Relaxed structures: amorphous SiO2/HfO2 with an oxide layer of 75% Nb and 25% In

Each slab has the added oxide between SiO2 below and HfO2 above. Learned potentials melted, quenched and relaxed it. DFT then relaxed only its middle, for up to 12 steps.

A slab (Hf24In2Nb6O114Si24), relaxed in r2SCAN:
170
Lattice="10.5 0 0 0 10.5 0 0 0 30" pbc="T T F"
O 8.393 4.509 5.347
O 8.244 7.063 5.337
O 7.973 9.884 5.421
O 0.347 5.81 5.558
O 7.394 2.097 5.689
O 5.726 4.216 5.822
O 3.001 4.612 5.851
Si 9.213 5.822 5.873
O 9.852 1.128 6.025
Si 7.237 3.66 6.125
Si 8.248 0.815 6.197
Si 8.273 8.459 6.178
O 0.649 3.451 6.268
Si 1.443 4.853 6.361
O 4.195 2.248 6.458
Si 4.308 3.884 6.545
O 9.821 8.393 6.615
Si 0.405 1.994 6.905
O 1.873 1.411 7.156
O 1.326 9.439 7.425
Si 3.43 1.327 7.545
O 9.158 5.789 7.5
O 7.431 8.527 7.593
O 3.8 10.243 7.65
O 7.485 3.846 7.738
O 7.784 0.582 7.751
O 1.698 5.361 7.892
Si 0.031 8.687 8.018
O 4.382 4.26 8.149
O 3.086 7.684 8.212
O 10.147 2.132 8.301
Si 2.68 9.255 8.273
Si 8.338 4.94 8.596
Si 7.905 9.722 8.632
Si 1.965 6.646 8.831
O 0.535 7.417 8.888
O 3.798 1.893 9.018
O 9.495 9.501 8.962
Si 3.745 3.493 9.389
O 7.363 5.908 9.516
O 2.139 3.503 9.621
O 6.57 9.773 9.629
O 9.162 4.064 9.671
Si 9.662 2.529 9.79
O 3.465 9.389 9.796
O 2.397 6.189 10.3
Si 5.095 9.235 10.274
O 8.68 1.42 10.482
O 5.507 7.656 10.553
O 4.281 4.333 10.688
Si 6.85 6.731 10.846
O 0.264 2.547 10.957
Si 1.786 2.913 11.1
O 8.049 7.672 11.349
O 2.595 1.545 11.438
Si 3.135 5.292 11.429
O 4.861 10.221 11.553
Si 8.741 0.803 12.015
Si 3.897 0.89 12.139
O 2.106 4.173 12.08
O 6.532 5.725 12.106
O 9.235 9.784 12.059
O 4.891 2.133 12.423
O 7.253 0.976 12.592
O 3.646 6.303 12.562
Si 8.828 8.3 12.649
O 10.128 7.413 12.966
O 9.697 1.622 13.063
Si 6.226 1.972 13.311
O 6.809 3.457 13.423
O 3.454 0.331 13.59
Si 6.539 5.049 13.559
O 7.847 8.452 13.92
O 10.241 4.296 14.309
In 0.36 6.276 14.424
O 4.874 8.41 14.439
O 5.244 5.358 14.515
Nb 3.585 6.488 14.506
O 7.737 5.453 14.616
O 5.875 1.218 14.739
Nb 9.996 2.557 14.656
O 2.265 5.314 14.659
O 2.147 7.92 14.815
Nb 4.551 10.091 14.95
O 0.951 1.816 15.613
O 8.454 2.427 15.611
In 7.363 8.611 15.85
O 3.119 10.102 16.152
Nb 7.181 5.115 16.424
O 0.327 7.041 16.372
O 8.516 10.278 16.43
O 3.62 6.839 16.517
O 5.822 9.997 16.547
O 6.52 6.873 16.663
Nb 1.985 8.216 16.733
Hf 7.116 1.339 16.796
O 6.307 3.403 16.796
Nb 2.168 1.234 17.042
O 3.446 2.564 17.048
O 0.911 9.772 17.092
O 8.804 5.225 17.168
Hf 9.717 10.444 18.115
O 8.452 1.668 18.278
Hf 10.121 6.455 18.282
Hf 4.569 6.625 18.337
O 3.526 8.545 18.303
O 0.914 1.45 18.434
O 5.755 1.406 18.474
Hf 4.858 3.308 18.489
O 1.446 7.456 18.492
O 9.309 8.457 18.546
O 3.254 0.566 18.57
O 3.436 4.841 18.585
O 6.028 5.163 18.597
Hf 5.04 9.915 18.75
O 7.208 10.056 18.793
O 0.535 4.925 19.007
O 5.943 7.988 18.988
O 8.566 6.295 19.705
Hf 7.704 8.375 19.912
O 9.385 0.217 20.133
Hf 7.429 1.158 20.081
O 6.76 3.151 20.059
Hf 2.317 1.272 20.229
O 3.934 2.829 20.224
Hf 2.097 4.726 20.164
Hf 2.513 8.284 20.179
O 3.991 6.703 20.293
Hf 7.133 5.092 20.359
O 1.478 9.968 20.54
O 4.373 9.969 20.613
O 1.266 2.927 20.774
O 1.302 6.755 20.907
O 7.154 9.827 21.254
O 6.711 7.015 21.441
O 9.009 8.259 21.632
O 8.4 4.339 21.835
O 3.23 4.745 21.988
O 3.248 1.366 22.148
O 5.861 1.364 22.097
O 8.568 1.468 22.125
O 5.758 4.811 22.106
O 3.298 8.215 22.112
Hf 9.655 10.275 22.062
O 0.476 4.838 22.331
Hf 10.306 6.834 22.313
Hf 4.738 3.092 22.483
Hf 4.844 6.625 22.513
Hf 9.906 3.036 22.59
O 0.548 1.179 22.655
Hf 4.645 10.305 22.826
O 0.57 8.783 22.86
Hf 7.419 8.047 23.185
O 5.443 8.574 23.315
Hf 7.33 4.739 23.509
O 8.723 6.471 23.521
Hf 2.024 4.841 23.633
O 8.158 9.947 23.624
Hf 7.198 1.425 23.662
Hf 2.123 1.562 23.794
Hf 2.264 8.188 23.77
O 3.371 3.162 24.024
O 6.092 3.178 23.991
O 6.293 6.413 24.011
O 3.449 6.454 24.032
O 8.567 3.095 24.143
O 0.994 6.597 24.074
O 0.893 3.171 24.195
O 2.825 10.143 24.218
O 5.582 0.482 24.401

A slab (Hf24In2Nb6O114Si24), relaxed in r2SCAN:
170
Lattice="10.5 0 0 0 10.5 0 0 0 30" pbc="T T F"
O 4.413 2.258 5.427
O 3.94 5.146 5.477
O 2.058 3.404 5.616
O 4.41 7.723 5.731
O 5.436 10.142 5.818
O 2.868 0.084 5.888
O 1.858 6.798 5.886
O 9.622 7.086 5.935
Si 3.628 3.621 5.961
O 0.536 1.276 6.124
O 7.02 7.79 6.093
Si 4.308 0.776 6.175
Si 3.434 6.524 6.213
O 0.703 9.109 6.305
Si 5.616 8.594 6.382
Si 0.883 2.815 6.545
O 10.113 3.799 6.456
O 7.891 5.193 6.566
Si 0.564 7.515 6.563
Si 1.424 10.497 6.624
Si 8.194 6.815 6.686
Si 8.693 3.921 7.23
O 8.135 2.381 7.277
O 3.928 3.719 7.55
O 4.317 1.161 7.767
O 3.536 6.479 7.823
O 5.439 8.671 7.999
O 1.507 2.741 8.061
O 1.609 0.13 8.246
O 0.491 7.145 8.159
O 6.822 0.281 8.295
O 8.406 7.182 8.267
Si 4.563 2.6 8.504
Si 7.302 1.797 8.561
O 6.127 2.892 8.602
O 8.848 4.271 8.79
Si 1.221 1.483 9.048
Si 6.03 9.64 9.149
O 10.131 1.471 9.229
Si 9.74 7.282 9.205
Si 3.335 6.556 9.379
O 4.079 2.59 10.012
O 9.789 8.692 10.025
O 7.825 1.758 10.105
O 3.282 5.088 10.07
O 2.133 7.468 10.101
O 4.84 10.256 10.093
O 6.993 8.861 10.18
O 9.802 6.058 10.312
O 4.457 7.325 10.339
Si 8.974 4.644 10.351
O 1.829 1.592 10.546
Si 9.357 1.759 10.614
O 7.548 4.97 11.03
O 9.638 3.318 11.093
Si 3.149 2.221 11.257
Si 3.172 7.691 11.361
Si 9.783 9.325 11.539
O 9.714 0.479 11.555
Si 3.589 4.98 11.68
Si 4.533 10.207 11.693
Si 6.938 8.637 11.788
O 2.874 3.58 12.112
O 5.149 4.881 12.065
O 3.385 9.1 12.06
O 3.922 1.125 12.163
Si 6.615 5.55 12.218
O 6.459 7.161 12.183
O 8.434 8.858 12.334
O 2.989 6.383 12.36
O 0.522 8.7 12.358
O 5.904 9.736 12.423
O 7.287 5.229 13.643
In 0.537 7.576 13.997
O 10.337 4.614 14.304
O 9.252 7.147 15.042
Hf 8.508 5.104 15.123
O 1.725 6.255 15.141
O 1.762 8.838 15.199
O 2.179 2.953 15.364
O 8.249 3.136 15.404
O 5.064 3.318 15.582
Nb 1.149 4.503 15.624
O 3.879 7.353 16.34
Nb 3.744 2.929 16.592
Nb 2.152 7.897 16.662
O 10.229 9.726 16.732
O 7.225 0.661 16.822
O 7.335 5.723 16.761
In 5.746 7.065 16.828
Nb 8.39 2.168 16.947
O 10.262 4.701 16.936
Hf 9.14 8.114 16.852
O 7.107 8.587 16.911
O 2.776 4.661 17.115
O 3.739 1.003 17.159
O 10.204 1.891 17.224
O 0.402 7.204 17.298
O 7.623 3.344 18.17
O 2.361 9.155 18.16
Nb 6.878 10.039 18.348
O 4.583 3.416 18.415
O 5.133 9.026 18.404
Hf 10.413 0.211 18.45
O 8.824 6.815 18.642
O 8.752 9.286 18.609
Nb 3.643 0.114 18.819
Hf 0.198 5.638 18.767
O 5.388 6.242 18.797
O 2.115 6.642 18.828
O 1.824 1.019 18.939
O 8.584 1.088 18.941
O 5.508 0.849 19.015
Hf 7.4 5.277 18.983
Hf 3.487 5.095 19.134
O 1.492 4.179 19.349
O 9.247 4.514 19.691
O 0.239 9.261 20.073
Hf 5.328 2.603 20.246
Hf 5.297 7.88 20.246
O 6.966 9.151 20.211
Hf 1.892 2.528 20.329
Hf 8.584 2.645 20.272
Hf 1.901 8.081 20.251
Hf 8.863 8.091 20.285
O 6.766 4.01 20.408
O 3.615 9.174 20.409
O 3.608 1.294 20.611
O 10.498 1.803 20.681
O 3.621 3.826 20.68
O 7.18 6.687 20.685
O 0.11 6.753 20.656
O 3.65 6.608 20.758
O 7.017 1.525 20.871
O 1.82 2.596 22.39
O 5.322 2.594 22.387
O 8.822 2.594 22.388
O 1.821 7.847 22.397
O 5.32 7.845 22.392
O 8.825 7.843 22.395
O 1.823 0.069 22.587
O 5.324 0.068 22.584
O 8.827 0.067 22.587
O 1.823 5.321 22.59
O 5.322 5.32 22.588
O 8.825 5.318 22.587
Hf 0.074 1.183 22.874
Hf 3.573 1.183 22.872
Hf 7.076 1.181 22.872
Hf 0.073 6.434 22.881
Hf 3.572 6.435 22.88
Hf 7.074 6.432 22.878
Hf 1.822 3.847 23.976
Hf 5.322 3.844 23.973
Hf 8.823 3.844 23.974
Hf 1.823 9.099 23.98
Hf 5.324 9.098 23.976
Hf 8.825 9.097 23.978
O 0.07 2.551 24.346
O 3.575 2.552 24.343
O 7.073 2.553 24.341
O 7.071 7.804 24.347
O 0.073 4.992 24.404
O 3.572 4.993 24.403
O 7.073 4.993 24.401
O 0.071 7.801 24.356
O 3.578 7.803 24.352
O 0.075 10.243 24.403
O 3.572 10.245 24.4
O 7.075 10.245 24.399

A slab (Hf24In2Nb6O114Si24), relaxed in r2SCAN:
170
Lattice="10.5 0 0 0 10.5 0 0 0 30" pbc="T T F"
O 0.461 9.756 5.367
O 0.655 1.933 5.472
O 9.621 7.134 5.562
O 3.019 0.403 5.799
O 9.746 4.379 5.866
Si 1.363 0.512 5.976
O 8.379 9.39 6.05
Si 9.87 8.713 6.06
Si 10.28 2.947 6.457
Si 9.252 5.818 6.509
O 5.738 10.232 6.479
O 7.651 5.815 6.915
O 3.642 8.702 6.917
Si 4.124 10.233 6.857
O 8.962 2.128 6.995
O 4.944 6.432 6.993
Si 7.14 9.61 7.107
O 2.16 6.698 7.456
O 0.056 8.493 7.513
O 1.25 0.537 7.592
Si 3.674 7.267 7.628
Si 6.43 6.566 7.707
O 0.745 3.134 7.772
O 6.796 8.162 7.771
O 10.139 5.967 7.866
Si 0.728 7.141 8.108
O 7.773 0.113 8.22
O 4.055 0.388 8.35
Si 8.644 1.46 8.447
Si 0.999 1.764 8.629
O 10.072 1.276 9.245
O 6.143 5.999 9.229
O 3.961 7.389 9.223
O 7.911 2.529 9.462
O 2.295 1.867 9.594
O 0.731 7.439 9.694
Si 3.445 0.709 9.815
Si 5.06 6.711 10.18
O 2.712 9.984 10.591
O 9.163 9.081 10.657
O 4.669 1.095 10.802
Si 10.356 7.984 10.935
Si 8.197 3.093 10.966
O 5.755 7.923 10.956
O 8.825 4.584 11.067
O 4.464 5.667 11.243
O 7.109 0.277 11.434
O 6.786 3.247 11.747
O 9.261 2.187 11.778
O 9.698 6.82 11.778
O 0.934 8.646 11.939
Si 8.265 9.702 11.882
Si 5.597 0.578 12.034
Si 1.891 9.964 12.002
O 1.054 0.852 12.051
Si 9.071 5.492 12.395
Si 5.956 8.266 12.515
Si 10.151 1.248 12.744
O 7.533 8.512 12.698
O 5.196 9.67 12.749
Si 4.376 5.747 12.864
O 9.259 10.395 12.938
O 5.47 1.694 13.203
Si 6.129 3.18 13.229
O 7.787 5.752 13.333
O 2.911 6.099 13.342
O 10.181 4.859 13.428
O 5.363 7.005 13.38
O 2.672 9.669 13.366
O 5.029 4.382 13.46
In 2.215 7.847 14.075
O 10.347 1.85 14.211
O 7.138 3.319 14.476
O 0.391 7.184 14.748
O 2.982 1.156 15.116
O 1.912 4.244 15.064
In 8.61 2.022 15.213
Nb 0.345 5.265 15.152
Hf 7.069 6.032 15.183
O 6.963 8.02 15.295
O 7.295 0.356 15.393
Nb 2.599 2.701 15.963
O 9.927 3.803 16.028
O 3.019 8.149 16.031
O 8.955 6.229 16.094
O 0.781 9.557 16.131
O 5.131 6.324 16.254
O 4.292 3.191 16.4
Nb 6.888 9.451 16.435
Hf 2.605 10.135 16.489
Hf 10.204 7.984 16.677
O 4.888 9.549 16.652
O 7.096 4.765 16.767
O 0.896 6.157 17.003
O 8.041 2.278 17.168
O 8.546 9.048 17.221
O 1.719 1.752 17.301
Nb 4.469 7.645 17.289
Hf 5.97 3.237 17.477
Hf 8.923 4.38 17.617
O 6.049 8.161 18.348
O 5.783 1.436 18.425
O 2.582 4.835 18.526
O 2.629 10.093 18.475
O 0.259 8.015 18.616
O 3.17 7.418 18.745
O 10.077 2.863 18.825
O 7.479 3.58 19.001
O 5.1 4.125 18.981
O 9.981 5.448 19.028
Nb 1.378 6.208 18.997
Hf 8.361 1.523 19.151
O 9.989 0.24 19.264
Hf 1.329 1.207 19.324
O 3.341 2.039 19.476
Si 4.808 1.329 19.718
O 7.408 10.473 19.868
Hf 3.314 4.011 20.289
Hf 6.584 8.785 20.323
Hf 3.13 8.926 20.314
Hf 10.266 8.989 20.347
O 4.712 10.318 20.273
Hf 10.072 3.995 20.54
Nb 6.505 4.248 20.642
O 1.427 5.083 20.633
O 1.496 10.204 20.712
O 1.255 2.552 20.84
O 1.414 7.64 20.751
O 8.447 8.041 20.763
O 5.298 2.393 20.888
O 8.552 2.421 20.936
O 8.124 5.091 20.884
O 4.838 7.865 20.909
O 4.893 5.102 21.109
O 3.161 3.627 22.534
O 6.663 3.628 22.535
O 10.164 3.625 22.537
O 3.165 8.877 22.532
O 6.667 8.878 22.531
O 10.167 8.878 22.531
O 3.163 1.1 22.727
O 6.666 1.102 22.729
O 10.164 1.099 22.731
O 6.662 6.35 22.729
O 10.161 6.35 22.731
O 3.165 6.35 22.73
Hf 1.413 2.214 23.019
Hf 4.915 2.214 23.016
Hf 8.415 2.215 23.02
Hf 1.413 7.464 23.015
Hf 4.914 7.465 23.016
Hf 8.411 7.464 23.017
Hf 3.163 4.877 24.119
Hf 6.661 4.878 24.119
Hf 10.162 4.878 24.121
Hf 3.163 10.128 24.117
Hf 6.665 10.128 24.117
Hf 10.164 10.125 24.118
O 1.414 0.773 24.544
O 4.913 0.774 24.541
O 8.413 0.774 24.546
O 1.414 3.582 24.492
O 4.913 3.581 24.489
O 8.415 3.583 24.492
O 1.413 6.023 24.542
O 4.913 6.024 24.544
O 8.41 6.023 24.545
O 1.413 8.832 24.486
O 4.916 8.834 24.487
O 8.414 8.833 24.488

A slab (Hf24In2Nb6O114Si24), relaxed in r2SCAN:
170
Lattice="10.5 0 0 0 10.5 0 0 0 30" pbc="T T F"
O 3.448 8.718 5.47
O 0.634 7.739 5.625
O 6.03 9.548 5.6
O 8.596 8.468 5.958
O 4.009 0.845 6.066
O 7.993 0.663 6.231
Si 2.166 7.961 6.196
Si 4.506 9.771 6.181
O 9.42 3.087 6.35
O 9.349 5.873 6.441
O 2.666 6.396 6.422
Si 7.485 9.611 6.373
O 3.148 3.468 6.534
Si 9.773 7.464 6.514
O 10.472 0.589 6.616
Si 9.185 1.55 6.909
Si 3.411 1.947 7.129
Si 2.521 4.906 7.13
Si 9.834 4.478 7.155
O 0.948 4.583 7.304
O 1.863 9.152 7.31
Si 1.078 0.036 7.671
O 2.069 1.305 7.787
O 4.611 9.432 7.779
O 7.209 9.273 7.935
O 10.144 7.732 8.091
O 4.399 2.02 8.426
O 8.902 1.745 8.51
O 3.348 5.159 8.487
O 9.188 4.302 8.644
Si 5.838 8.989 8.733
O 0.243 10.16 9.011
O 5.655 7.423 9.122
Si 10.497 8.58 9.411
Si 9.058 2.981 9.525
Si 4.049 2.096 10.027
Si 3.74 4.982 10.014
O 5.901 9.85 10.126
O 5.351 5.114 10.226
O 1.139 7.721 10.168
O 10.46 2.822 10.307
O 3.244 3.478 10.403
O 9.286 8.552 10.432
O 7.828 3.142 10.518
Si 5.998 6.576 10.511
O 3.267 0.804 10.627
O 5.423 2.228 10.791
O 3.114 6.26 10.762
O 7.608 6.552 10.779
Si 2.159 7.409 11.379
Si 6.807 2.469 11.549
Si 8.442 7.746 11.514
O 0.898 0.569 11.687
O 2.668 8.924 11.744
Si 6.416 10.052 11.673
Si 2.417 0.033 11.777
O 7.207 0.952 11.943
O 5.369 7.102 11.929
O 7.459 8.885 12.026
Nb 0.331 2.424 12.093
O 1.317 4.006 12.55
O 9.285 2.548 12.8
O 6.503 3.542 12.755
O 1.725 6.658 12.768
O 9.256 7.214 12.834
O 5.261 9.824 12.761
O 2.785 0.572 13.305
O 3.695 4.85 13.35
Si 2.072 5.171 13.389
Nb 5.508 7.473 13.84
Nb 5.191 3.852 14.07
O 4.633 2.171 14.185
O 0.344 0.764 14.337
O 7.057 8.051 14.484
In 4.679 0.046 14.598
Si 1.909 1.015 14.643
O 5.867 5.744 14.723
Nb 9.089 7.726 14.682
O 8.879 9.613 14.668
O 4.291 8.44 14.763
O 2.027 2.568 14.914
O 1.614 5.11 14.93
Si 9.599 0.389 15.337
O 8.498 1.564 15.446
O 0.228 7.955 15.522
O 2.577 0.015 15.723
O 6.121 3.624 15.836
O 8.434 6.369 15.846
Si 1.872 3.849 15.956
O 5.933 0.707 16.087
Nb 7.121 2.028 16.647
O 3.34 3.953 16.633
Nb 6.907 5.413 16.648
Hf 1.607 8.954 16.704
O 10.246 0.004 16.762
O 2.748 7.407 16.823
O 0.61 3.627 16.892
O 8.206 3.768 17.091
O 5.83 6.822 17.142
O 8.008 1.302 18.151
Hf 4.133 7.481 18.209
O 6.014 4.636 18.267
O 2.968 9.442 18.273
O 2.978 1.872 18.433
O 5.614 2.016 18.438
Hf 9.834 3.908 18.443
Hf 4.149 3.655 18.465
O 0.534 8.887 18.471
O 0.561 5.595 18.589
O 8.282 5.812 18.582
O 5.438 9.154 18.61
O 0.006 1.976 18.829
O 3.619 5.595 18.76
In 9.763 7.211 18.848
O 8.429 8.791 18.836
Hf 9.605 0.117 18.867
Hf 4.283 0.381 18.944
O 8.241 3.59 19.936
Hf 7.043 1.979 20.046
Hf 1.66 2.055 20.046
Hf 6.905 5.219 20
Hf 6.858 9.086 20.028
O 2.917 3.702 20.118
Hf 1.961 5.556 20.065
O 3.042 7.472 20.074
Hf 1.846 9.063 20.121
O 8.187 0.289 20.365
O 6.162 7.164 20.385
O 0.414 0.137 20.487
O 2.966 0.294 20.451
O 5.654 0.32 20.52
O 0.48 3.839 20.484
O 5.685 3.657 20.56
O 0.477 7.309 20.587
O 1.634 2.001 22.183
O 6.884 1.991 22.184
O 1.636 5.49 22.178
O 6.886 5.493 22.181
O 1.636 8.993 22.182
O 6.887 8.987 22.183
O 4.359 1.991 22.377
O 9.607 1.996 22.374
O 4.361 5.491 22.374
O 9.61 5.493 22.371
O 4.36 8.99 22.374
O 9.612 8.996 22.376
Hf 0.224 0.246 22.666
Hf 5.475 0.24 22.667
Hf 0.227 3.745 22.664
Hf 5.475 3.742 22.666
Hf 0.227 7.242 22.662
Hf 5.479 7.24 22.667
Hf 2.89 1.992 23.765
Hf 8.141 1.993 23.767
Hf 2.891 5.49 23.762
Hf 8.144 5.491 23.764
Hf 2.892 8.989 23.764
Hf 8.142 8.991 23.765
O 1.598 0.248 24.136
O 6.847 0.241 24.137
O 1.599 3.748 24.14
O 6.85 3.745 24.137
O 1.6 7.242 24.134
O 6.851 7.242 24.14
O 4.038 0.239 24.189
O 9.288 0.244 24.192
O 4.041 3.741 24.19
O 9.291 3.743 24.19
O 4.04 7.24 24.19
O 9.292 7.241 24.186

A slab (Hf24In2Nb6O114Si24), relaxed in r2SCAN:
170
Lattice="10.5 0 0 0 10.5 0 0 0 30" pbc="T T F"
O 0.962 0.732 5.525
O 6.463 9.793 5.471
O 8.982 10.395 5.532
O 8.366 7.775 5.709
O 3.79 0.089 5.753
O 9.45 2.54 5.773
O 7.145 3.904 5.852
Si 9.97 1.032 6.133
O 9.337 5.275 6.082
Si 7.912 9.303 6.05
O 4.889 5.607 6.155
O 4.597 8.189 6.2
Si 5.062 9.721 6.309
Si 2.286 0.317 6.389
O 4.737 3.018 6.395
Si 8.681 3.822 6.42
Si 5.747 4.28 6.587
Si 9.066 6.73 6.764
Si 4.341 6.861 7.06
O 0.046 7.358 7.094
O 1.889 9.407 7.101
O 2.49 1.681 7.263
O 2.732 6.909 7.406
Si 3.699 2.698 7.585
O 9.979 0.842 7.748
Si 1.471 7.931 7.658
O 7.829 9.237 7.684
O 5.452 10.163 7.848
O 8.748 3.639 8.04
O 8.011 6.479 8.024
O 3.157 4.156 8.125
O 6.177 4.528 8.138
O 5.326 6.929 8.37
Si 6.609 5.971 8.744
Si 6.807 9.943 8.739
O 4.516 2.015 8.804
O 0.675 4.201 8.764
O 7.725 0.79 9.135
Si 9.334 0.841 9.226
Si 9.72 3.69 9.31
O 1.157 8.103 9.252
Si 2.172 4.108 9.412
O 9.777 2.226 9.97
O 10.104 10.174 10.041
O 6.461 9.19 10.071
Si 3.81 1.757 10.245
O 2.436 2.679 10.194
O 6.785 5.937 10.308
O 2.58 5.321 10.43
O 3.559 0.16 10.484
O 9.161 4.71 10.451
Si 0.407 8.86 10.473
O 3.761 7.687 10.912
Si 7.812 5.12 11.216
O 9.801 7.944 11.239
Si 3.281 9.245 11.281
O 4.686 2.457 11.469
Si 3.47 6.178 11.471
O 1.661 9.186 11.49
O 6.988 3.814 11.711
O 4.726 5.178 12.032
Si 5.448 3.677 12.178
O 8.083 6.154 12.44
Si 9.365 7.171 12.579
O 4.044 9.494 12.7
O 0.071 6.121 12.839
O 2.711 6.414 12.887
Si 1.383 6.093 13.727
O 5.639 3.472 13.826
O 9.097 8.123 13.848
O 5.77 0.859 14.084
O 1.427 4.577 14.322
Nb 4.92 9.662 14.319
O 5.801 8.066 14.363
In 5.838 5.958 14.48
Si 6.144 2.259 14.873
O 1.236 7.263 14.853
O 3.044 9.981 15.029
O 2.848 2.091 15.065
O 7.713 2.396 15.174
O 4.075 5.035 15.393
O 7.704 6.18 15.437
Nb 1.723 3.455 15.802
Hf 8.947 8.156 15.803
Nb 1.899 8.647 16
O 7.859 9.849 16.135
O 3.523 7.535 16.177
O 0.038 9.314 16.171
O 5.308 2.335 16.3
O 5.063 10.155 16.31
O 0.14 2.652 16.376
Nb 3.539 1 16.514
In 8.776 1.246 16.455
O 1.88 5.039 16.962
Nb 3.901 5.889 17.009
O 5.786 6.159 17.041
O 9.607 6.43 17.016
O 2.184 10.395 17.29
Nb 7.672 5.869 17.358
O 2.514 2.509 17.465
O 7.701 7.92 17.701
O 1.584 7.985 17.704
Hf 6.471 9.589 17.778
O 7.329 4.081 17.907
O 7.236 1.097 18.103
O 9.86 0.902 18.288
O 4.536 4.271 18.291
O 4.532 1.005 18.368
O 9.908 4.33 18.448
O 5.037 8.34 18.41
Hf 5.861 2.674 18.502
Hf 0.63 6.08 18.52
Hf 0.725 2.675 18.649
Hf 0.781 9.722 18.804
O 2.839 6.336 18.951
O 10.186 7.974 18.955
O 7.688 6.109 19.488
O 1.603 1.151 19.614
O 1.675 4.172 19.607
O 7.47 9.616 19.702
Hf 8.508 0.922 19.942
Hf 3.914 7.935 19.915
O 2.384 9.309 19.907
Hf 8.626 4.315 19.991
Hf 3.56 4.564 20.012
Hf 8.558 7.906 19.974
Hf 3.481 0.699 20.078
O 7.299 2.687 20.086
O 9.893 2.599 20.405
O 4.51 2.652 20.368
O 10.061 6.011 20.457
O 9.936 9.875 20.48
O 4.742 6.154 20.573
O 4.78 9.729 20.585
O 3.518 0.915 22.137
O 8.771 0.921 22.122
O 3.519 4.404 22.143
O 8.772 4.417 22.123
O 3.521 7.903 22.136
O 8.774 7.915 22.12
O 0.796 0.917 22.332
O 6.042 0.917 22.32
O 0.797 4.415 22.335
O 6.044 4.415 22.326
O 0.8 7.917 22.327
O 6.045 7.913 22.316
Hf 4.924 2.665 22.622
Hf 10.181 2.667 22.614
Hf 4.927 6.163 22.621
Hf 10.182 6.167 22.61
Hf 4.928 9.663 22.614
Hf 10.184 9.667 22.611
Hf 2.264 0.913 23.723
Hf 7.512 0.917 23.705
Hf 2.262 4.412 23.727
Hf 7.516 4.417 23.708
Hf 2.264 7.912 23.721
Hf 7.515 7.916 23.703
O 3.555 2.657 24.101
O 6.364 2.667 24.142
O 8.803 2.671 24.08
O 1.111 6.167 24.148
O 3.554 6.161 24.096
O 6.364 6.17 24.142
O 8.804 6.171 24.075
O 1.113 9.665 24.149
O 3.555 9.658 24.084
O 6.364 9.667 24.135
O 8.803 9.667 24.072
O 1.112 2.664 24.151
